Relaxed structures from a DFT study of interstitial Cu at the Σ5 (310)[001] symmetric tilt grain boundary in diamond-cubic Si

They can include metastable forms and reference structures, such as a clean host or a free molecule. Learned potentials proposed many of the starting structures, and made any amorphous part.

A periodic cell (CuSi144, charge +1), relaxed in r2SCAN:
145
Lattice="5.4442 8.6081 0 -5.4442 8.6081 0 0 0 31.271" pbc="T T T"
Si -0.726 3.405 0.375
Si -0.726 12.013 0.377
Si -2.531 10.462 0.9
Si 2.913 10.462 0.9
Si -1.734 5.447 0.978
Si -1.734 14.055 0.979
Si -0.308 7.225 1.683
Si -0.309 15.834 1.684
Si 1.073 3.005 1.878
Si 1.073 11.612 1.88
Si -1.615 9.015 2.546
Si 3.828 9.016 2.547
Si 2.346 4.756 2.732
Si 2.346 13.364 2.73
Si 1.025 6.504 3.499
Si 1.026 15.112 3.498
Si -0.258 2.066 3.556
Si -0.258 10.672 3.558
Si -3.009 8.2 4.305
Si 2.433 8.202 4.306
Si -1.657 3.828 4.354
Si -1.655 12.436 4.354
Si -0.32 5.586 5.2
Si -0.318 14.195 5.2
Si -4.346 9.875 5.271
Si 1.094 9.873 5.278
Si -1.675 7.306 6.061
Si 3.77 7.306 6.056
Si -3.005 11.615 6.098
Si 2.437 11.616 6.097
Si 1.058 4.736 6.913
Si 5.153 9.003 6.949
Si 1.058 13.346 6.917
Si -0.296 9.002 6.96
Si -3.033 6.444 7.802
Si 2.411 6.442 7.794
Si -1.644 10.748 7.807
Si 3.806 10.745 7.796
Si -0.294 3.881 8.64
Si -0.295 12.495 8.644
Si 1.058 8.146 8.682
Si -4.386 8.156 8.678
Si -1.667 5.579 9.537
Si -3.015 9.886 9.515
Si 2.436 9.877 9.497
Si -1.683 14.186 9.537
Si 1.071 3.017 10.341
Si 1.092 11.616 10.323
Si -0.312 7.295 10.401
Si -0.329 15.915 10.38
Si -1.658 9.043 11.245
Si 3.778 9.057 11.245
Si 2.419 4.692 11.292
Si 2.427 13.293 11.288
Si -0.259 10.811 12.04
Si -0.286 2.205 12.065
Si 1.02 6.39 12.12
Si 1.019 15.004 12.073
Si -3.089 8.117 12.874
Si 2.363 8.132 12.886
Si -1.642 12.456 13.042
Si -1.637 3.885 13.104
Si -4.353 9.879 13.719
Si 1.061 9.882 13.762
Si -0.301 5.661 13.945
Si -0.316 14.243 13.873
Cu 1.469 12.539 14.16
Si -1.736 7.43 14.641
Si 3.712 7.411 14.656
Si -2.525 11.025 14.721
Si 2.999 10.908 14.815
Si 4.82 9.391 15.268
Si -0.733 9.469 15.257
Si 0.734 5.153 16.016
Si 0.772 13.786 16.062
Si 2.539 6.695 16.545
Si 1.747 3.115 16.618
Si -2.872 6.729 16.559
Si 1.762 11.681 16.669
Si 0.303 9.924 17.342
Si 0.342 1.335 17.355
Si -1.048 5.559 17.531
Si -1.075 14.147 17.527
Si 1.632 8.148 18.2
Si -3.805 8.152 18.214
Si -2.32 3.817 18.4
Si -2.342 12.395 18.384
Si -1.012 2.054 19.156
Si 0.274 6.494 19.218
Si -1.016 10.658 19.161
Si 0.273 15.094 19.201
Si 1.67 4.73 20.012
Si -2.42 8.965 19.976
Si 3.019 8.968 19.96
Si 1.668 13.338 20.016
Si 0.33 2.973 20.859
Si -1.081 7.293 20.936
Si 4.356 7.291 20.92
Si 0.328 11.581 20.859
Si -3.76 9.862 21.722
Si 1.685 9.863 21.717
Si -2.429 5.555 21.759
Si 3.015 5.554 21.755
Si -1.049 3.825 22.572
Si -5.147 8.166 22.607
Si 0.301 8.171 22.617
Si -1.049 12.433 22.573
Si -3.801 6.426 23.458
Si 1.646 6.425 23.457
Si -2.405 10.731 23.46
Si 3.039 10.729 23.457
Si 0.299 4.681 24.3
Si -1.051 9.026 24.343
Si 4.392 9.022 24.337
Si 0.298 13.289 24.302
Si 1.682 2.988 25.198
Si -2.433 7.298 25.159
Si 3.012 7.297 25.159
Si 1.682 11.596 25.197
Si -1.091 5.557 25.98
Si -1.09 14.164 25.982
Si 0.324 1.268 26.053
Si 0.325 9.879 26.057
Si -3.782 8.122 26.903
Si 1.662 8.121 26.902
Si -2.429 3.886 26.95
Si -2.429 12.494 26.951
Si 0.263 6.359 27.697
Si 0.263 14.967 27.698
Si -1.019 2.189 27.754
Si -1.019 10.799 27.757
Si -2.341 9.053 28.525
Si 3.103 9.053 28.525
Si 1.622 4.704 28.71
Si 1.623 13.312 28.71
Si -1.067 7.302 29.375
Si 4.377 7.301 29.376
Si 0.314 2.916 29.57
Si 0.314 11.525 29.573
Si -3.704 9.748 30.278
Si 1.74 9.748 30.277
Si -2.909 6.154 30.355
Si 2.536 6.154 30.356
Si -4.713 7.706 30.879
Si 0.732 7.706 30.878

A periodic cell (CuSi144, charge +1), relaxed in r2SCAN:
145
Lattice="5.4442 8.6081 0 -5.4442 8.6081 0 0 0 31.271" pbc="T T T"
Si -0.713 3.464 0.373
Si -0.712 12.072 0.374
Si -2.516 10.521 0.896
Si 2.928 10.521 0.897
Si -1.72 5.507 0.975
Si -1.719 14.115 0.975
Si -0.293 7.284 1.681
Si -0.293 15.893 1.681
Si 1.089 3.064 1.875
Si 1.089 11.672 1.877
Si -1.598 9.075 2.543
Si 3.846 9.075 2.543
Si 2.364 4.814 2.728
Si 2.364 13.423 2.729
Si 1.045 6.563 3.495
Si 1.045 15.172 3.496
Si -0.238 2.123 3.555
Si -0.239 10.731 3.556
Si -2.989 8.26 4.303
Si 2.454 8.259 4.302
Si -1.635 3.888 4.351
Si -1.636 12.495 4.351
Si -0.297 5.645 5.198
Si -0.298 14.253 5.197
Si -4.325 9.933 5.27
Si 1.119 9.932 5.272
Si -1.65 7.366 6.056
Si 3.792 7.366 6.055
Si -2.983 11.674 6.096
Si 2.461 11.674 6.095
Si 1.082 4.797 6.913
Si 1.082 13.404 6.911
Si -0.268 0.452 6.95
Si -0.266 9.059 6.955
Si -3.008 6.501 7.794
Si 2.437 6.503 7.797
Si -1.612 10.805 7.796
Si 3.832 10.806 7.796
Si -0.268 3.943 8.64
Si -0.267 12.551 8.639
Si -4.361 8.208 8.676
Si 1.086 8.21 8.685
Si -1.65 5.639 9.533
Si -2.981 9.935 9.497
Si 2.469 9.941 9.503
Si -1.65 14.246 9.535
Si 1.12 3.067 10.32
Si 1.121 11.683 10.322
Si -0.294 7.356 10.396
Si -0.294 15.968 10.389
Si -1.63 9.116 11.242
Si 3.82 9.115 11.248
Si -2.986 4.75 11.288
Si 2.454 4.741 11.284
Si -0.232 10.877 12.038
Si -0.222 2.274 12.05
Si 1.046 6.434 12.098
Si 1.052 15.062 12.092
Si -3.07 8.197 12.872
Si 2.372 8.178 12.862
Si -1.6 3.925 13.045
Si -1.59 12.54 13.038
Si -4.344 9.939 13.746
Si 1.095 9.925 13.712
Si -0.289 5.703 13.912
Si -0.294 14.336 13.892
Si -1.733 7.465 14.623
Si 3.725 7.493 14.624
Si -2.465 11.107 14.728
Si 2.931 11.077 14.684
Si -0.681 9.496 15.23
Si 4.735 9.535 15.238
Si 0.734 5.211 15.992
Si 0.741 13.844 15.964
Si -2.88 6.769 16.546
Si 2.527 6.768 16.504
Si 1.738 3.175 16.625
Si 1.776 11.761 16.593
Cu -0.759 11.987 16.658
Si 0.316 1.385 17.32
Si 0.351 9.93 17.328
Si -1.054 5.599 17.513
Si -1.091 14.258 17.517
Si -3.825 8.202 18.184
Si 1.664 8.169 18.219
Si -2.346 3.861 18.375
Si -2.394 12.477 18.428
Si -1.014 2.117 19.138
Si -1.022 10.715 19.144
Si 0.25 6.549 19.209
Si 0.273 15.149 19.205
Si -2.442 9.019 19.949
Si 3.032 9.029 19.968
Si 1.665 13.391 20.003
Si 1.638 4.81 20.056
Si 0.324 11.639 20.847
Si 0.313 3.026 20.859
Si 4.364 7.349 20.925
Si -1.095 7.359 20.927
Si -2.436 5.615 21.75
Si -3.762 9.923 21.712
Si 1.681 9.922 21.712
Si 3.018 5.621 21.771
Si -1.057 3.888 22.572
Si -5.142 8.228 22.609
Si 0.295 8.231 22.609
Si -1.049 12.489 22.569
Si -3.8 6.484 23.455
Si 1.64 6.49 23.463
Si -2.407 10.789 23.453
Si 3.034 10.79 23.454
Si 0.297 4.74 24.299
Si -1.051 9.086 24.338
Si 4.393 9.086 24.335
Si 0.299 13.347 24.297
Si 1.683 3.048 25.194
Si -2.43 7.356 25.155
Si 3.013 7.36 25.159
Si 1.683 11.656 25.197
Si 0.327 1.329 26.05
Si -1.088 5.617 25.981
Si -1.089 14.224 25.977
Si 0.326 9.938 26.054
Si -2.425 3.945 26.949
Si -3.778 8.181 26.898
Si 1.666 8.183 26.903
Si -2.425 12.553 26.947
Si 0.269 6.419 27.695
Si 0.268 15.026 27.693
Si -1.013 2.251 27.754
Si -1.014 10.859 27.755
Si -2.335 9.112 28.521
Si 3.111 9.114 28.523
Si 1.629 4.764 28.707
Si 1.629 13.372 28.707
Si -1.059 7.363 29.373
Si 4.386 7.362 29.372
Si 0.323 2.975 29.569
Si 0.322 11.584 29.569
Si -3.694 9.808 30.275
Si 1.75 9.809 30.277
Si -2.899 6.214 30.353
Si 2.546 6.213 30.353
Si -4.703 7.766 30.874
Si 0.742 7.766 30.875

A periodic cell (CuSi144, charge +1), relaxed in r2SCAN:
145
Lattice="5.4442 8.6081 0 -5.4442 8.6081 0 0 0 31.271" pbc="T T T"
Si -0.72 3.431 0.375
Si -0.72 12.038 0.376
Si -2.524 10.487 0.897
Si 2.92 10.486 0.897
Si -1.729 5.473 0.975
Si -1.728 14.081 0.974
Si -0.301 7.249 1.68
Si -0.301 15.857 1.68
Si 1.081 3.028 1.876
Si 1.081 11.635 1.877
Si -1.606 9.038 2.542
Si 3.838 9.037 2.542
Si 2.357 4.778 2.728
Si 2.355 13.386 2.728
Si 1.037 6.525 3.493
Si 1.035 15.134 3.495
Si -0.247 2.084 3.554
Si -0.246 10.692 3.556
Si -1.644 3.848 4.348
Si -2.998 8.22 4.3
Si 2.447 8.219 4.301
Si -1.643 12.457 4.35
Si -0.304 5.604 5.192
Si -0.305 14.214 5.197
Si -4.334 9.892 5.269
Si 1.112 9.891 5.271
Si -1.659 7.323 6.049
Si 3.783 7.325 6.056
Si -2.99 11.631 6.092
Si 2.454 11.633 6.092
Si 1.074 4.754 6.906
Si -0.276 9.013 6.95
Si 1.074 13.362 6.91
Si 5.169 9.018 6.951
Si -3.01 6.458 7.79
Si 2.427 6.456 7.795
Si -1.62 10.758 7.79
Si 3.826 10.766 7.792
Si -0.273 3.904 8.636
Si -0.276 12.501 8.634
Si -4.363 8.162 8.672
Si 1.074 8.161 8.682
Si -1.655 5.597 9.534
Si -2.988 9.892 9.494
Si 2.454 9.893 9.49
Si -1.661 14.193 9.531
Si 1.116 3.027 10.313
Si 1.107 11.629 10.319
Si -0.322 7.337 10.398
Si -0.285 15.897 10.382
Si 3.841 9.063 11.2
Si 2.454 4.692 11.293
Si -1.656 9.085 11.256
Si 2.447 13.304 11.275
Si -0.223 2.211 12.033
Si -0.244 10.839 12.044
Si 1.025 6.386 12.082
Si 1.049 14.997 12.099
Si 2.394 8.18 12.831
Si -3.096 8.146 12.875
Si -1.633 3.825 13.021
Si -1.606 12.493 13.066
Si -4.361 9.898 13.736
Si 1.082 9.893 13.728
Si -0.419 5.636 13.925
Si -0.264 14.261 13.923
Cu 1.634 6.61 14.48
Si 3.828 7.478 14.639
Si -1.766 7.461 14.652
Si -2.517 11.042 14.713
Si 2.908 11.046 14.721
Si -0.711 9.486 15.245
Si 4.733 9.546 15.261
Si 0.75 13.791 16.01
Si 0.676 5.13 16.068
Si 1.769 3.125 16.627
Si -2.925 6.757 16.552
Si 2.592 6.764 16.62
Si 1.75 11.755 16.625
Si 0.315 1.377 17.349
Si 0.312 9.985 17.326
Si -1.034 14.163 17.525
Si -1.093 5.625 17.553
Si -3.828 8.195 18.208
Si 1.613 8.212 18.22
Si -2.345 3.846 18.386
Si -2.34 12.442 18.39
Si -1.019 2.107 19.159
Si 0.261 6.544 19.223
Si -1.016 10.698 19.155
Si 0.258 15.145 19.215
Si 1.661 4.776 20.008
Si -2.432 9.009 19.965
Si 3.016 9.02 19.972
Si 1.658 13.381 20.012
Si 0.323 3.021 20.861
Si -1.096 7.341 20.94
Si 4.348 7.338 20.931
Si 0.321 11.623 20.858
Si -3.767 9.907 21.717
Si 1.676 9.909 21.724
Si -2.439 5.597 21.757
Si 3.005 5.598 21.755
Si -1.057 3.869 22.574
Si -5.152 8.213 22.611
Si 0.292 8.215 22.619
Si -1.058 12.477 22.571
Si -3.808 6.467 23.457
Si 1.636 6.467 23.458
Si -2.412 10.772 23.457
Si 3.034 10.773 23.46
Si 0.292 4.722 24.302
Si -1.058 9.068 24.344
Si 4.387 9.066 24.34
Si 0.292 13.329 24.299
Si 1.676 3.028 25.197
Si -2.438 7.337 25.157
Si 3.007 7.336 25.157
Si 1.676 11.637 25.198
Si -1.096 5.596 25.981
Si -1.096 14.202 25.98
Si 0.321 1.307 26.054
Si 0.321 9.917 26.057
Si -2.432 3.923 26.95
Si -3.786 8.158 26.901
Si 1.659 8.158 26.901
Si -2.432 12.53 26.949
Si 0.261 6.394 27.696
Si 0.261 15.002 27.696
Si -1.022 2.226 27.755
Si -1.022 10.835 27.757
Si -2.341 9.086 28.523
Si 3.103 9.086 28.522
Si 1.62 4.738 28.708
Si 1.621 13.346 28.708
Si -1.067 7.335 29.375
Si 4.378 7.335 29.375
Si 0.315 2.948 29.569
Si 0.316 11.556 29.57
Si -3.703 9.779 30.276
Si 1.742 9.779 30.276
Si -2.906 6.185 30.354
Si 2.538 6.184 30.353
Si -4.71 7.736 30.876
Si 0.735 7.736 30.876

A periodic cell (CuSi144, charge +1), relaxed in r2SCAN:
145
Lattice="5.4442 8.6081 0 -5.4442 8.6081 0 0 0 31.271" pbc="T T T"
Si -0.717 3.416 0.38
Si -0.717 12.023 0.379
Si -2.521 10.472 0.902
Si 2.922 10.473 0.901
Si -1.727 5.458 0.98
Si -1.727 14.065 0.979
Si -0.3 7.234 1.686
Si -0.3 15.842 1.683
Si 1.083 3.013 1.881
Si 1.082 11.621 1.883
Si -1.605 9.024 2.548
Si 3.838 9.023 2.545
Si 2.356 4.764 2.733
Si 2.356 13.372 2.733
Si 1.036 6.51 3.502
Si 1.035 15.12 3.498
Si -0.246 2.069 3.557
Si -0.247 10.681 3.562
Si -2.999 8.206 4.306
Si 2.445 8.209 4.304
Si -1.643 3.833 4.352
Si -1.646 12.445 4.357
Si -0.307 5.589 5.202
Si -0.308 14.203 5.201
Si -4.335 9.879 5.274
Si 1.109 9.88 5.277
Si -1.664 7.308 6.057
Si 3.782 7.317 6.057
Si -2.995 11.62 6.099
Si 2.456 11.622 6.098
Si 1.068 4.739 6.921
Si 1.076 13.353 6.909
Si -0.281 9 6.954
Si 5.165 9.011 6.957
Si -3.02 6.452 7.8
Si 2.419 6.452 7.792
Si -1.627 10.745 7.797
Si 3.822 10.755 7.805
Si -0.261 12.474 8.631
Si -0.299 3.91 8.653
Si -4.373 8.159 8.683
Si 1.063 8.152 8.688
Si -2.996 9.889 9.508
Si 2.448 9.879 9.498
Si -1.625 14.19 9.492
Si -1.679 5.598 9.555
Si 1.089 3.016 10.329
Si 1.112 11.62 10.331
Si -0.319 7.316 10.406
Si -0.287 15.896 10.401
Si 3.771 9.003 11.233
Si 2.468 4.766 11.255
Si -1.658 9.073 11.26
Si 2.439 13.294 11.306
Si -0.325 2.173 12.041
Si 1.019 6.408 12.116
Si -0.235 10.816 12.051
Si 1.032 14.985 12.122
Cu 1.705 3.176 12.826
Si -3.071 8.11 12.886
Si 2.352 8.133 12.9
Si -1.632 3.866 13.077
Si -1.518 12.51 13.091
Si 1.082 9.888 13.742
Si -4.414 9.775 13.807
Si -0.293 5.638 13.939
Si -0.286 14.32 13.975
Si -1.729 7.415 14.654
Si 3.692 7.45 14.67
Si 2.896 11.052 14.741
Si -2.503 11.009 14.781
Si -0.697 9.446 15.246
Si 4.673 9.496 15.304
Si 0.73 5.173 16.031
Si 0.731 13.796 16.045
Si 1.729 3.131 16.646
Si -2.906 6.732 16.558
Si 2.526 6.728 16.561
Si 1.727 11.749 16.64
Si 0.305 9.966 17.339
Si 0.306 1.359 17.362
Si -1.07 5.576 17.536
Si -1.074 14.191 17.539
Si -3.824 8.177 18.208
Si 1.615 8.179 18.207
Si -2.348 3.828 18.391
Si -2.344 12.437 18.392
Si -1.031 2.085 19.171
Si 0.256 6.521 19.217
Si -1.026 10.688 19.158
Si 0.257 15.13 19.22
Si 1.655 4.758 20.014
Si -2.436 8.995 19.969
Si 3.006 8.993 19.969
Si 1.656 13.367 20.015
Si 0.319 3.003 20.867
Si -1.098 7.321 20.935
Si 4.348 7.323 20.936
Si 0.319 11.607 20.859
Si -3.77 9.89 21.722
Si 1.673 9.889 21.723
Si -2.44 5.58 21.759
Si 3.006 5.58 21.758
Si -1.059 3.852 22.579
Si -5.153 8.197 22.618
Si 0.291 8.194 22.617
Si -1.058 12.458 22.574
Si 1.637 6.449 23.459
Si -3.808 6.45 23.46
Si -2.411 10.753 23.461
Si 3.032 10.753 23.461
Si 0.293 4.704 24.305
Si -1.057 9.048 24.345
Si 4.387 9.049 24.346
Si 0.293 13.311 24.302
Si 1.678 3.01 25.201
Si -2.437 7.318 25.161
Si 3.008 7.318 25.16
Si 1.677 11.618 25.2
Si -1.093 5.578 25.986
Si -1.093 14.185 25.984
Si 0.323 1.29 26.059
Si 0.323 9.898 26.058
Si -3.783 8.14 26.906
Si 1.661 8.14 26.905
Si -2.429 3.904 26.953
Si -2.429 12.512 26.953
Si 0.264 6.377 27.701
Si 0.264 14.984 27.7
Si -1.019 2.209 27.76
Si -1.019 10.816 27.76
Si -2.338 9.069 28.527
Si 3.106 9.068 28.527
Si 1.624 4.721 28.712
Si 1.624 13.329 28.712
Si -1.063 7.318 29.381
Si 4.381 7.318 29.379
Si 0.318 2.931 29.574
Si 0.319 11.539 29.574
Si -3.7 9.762 30.28
Si 1.745 9.762 30.28
Si -2.904 6.168 30.358
Si 2.541 6.167 30.358
Si -4.707 7.72 30.88
Si 0.738 7.719 30.882
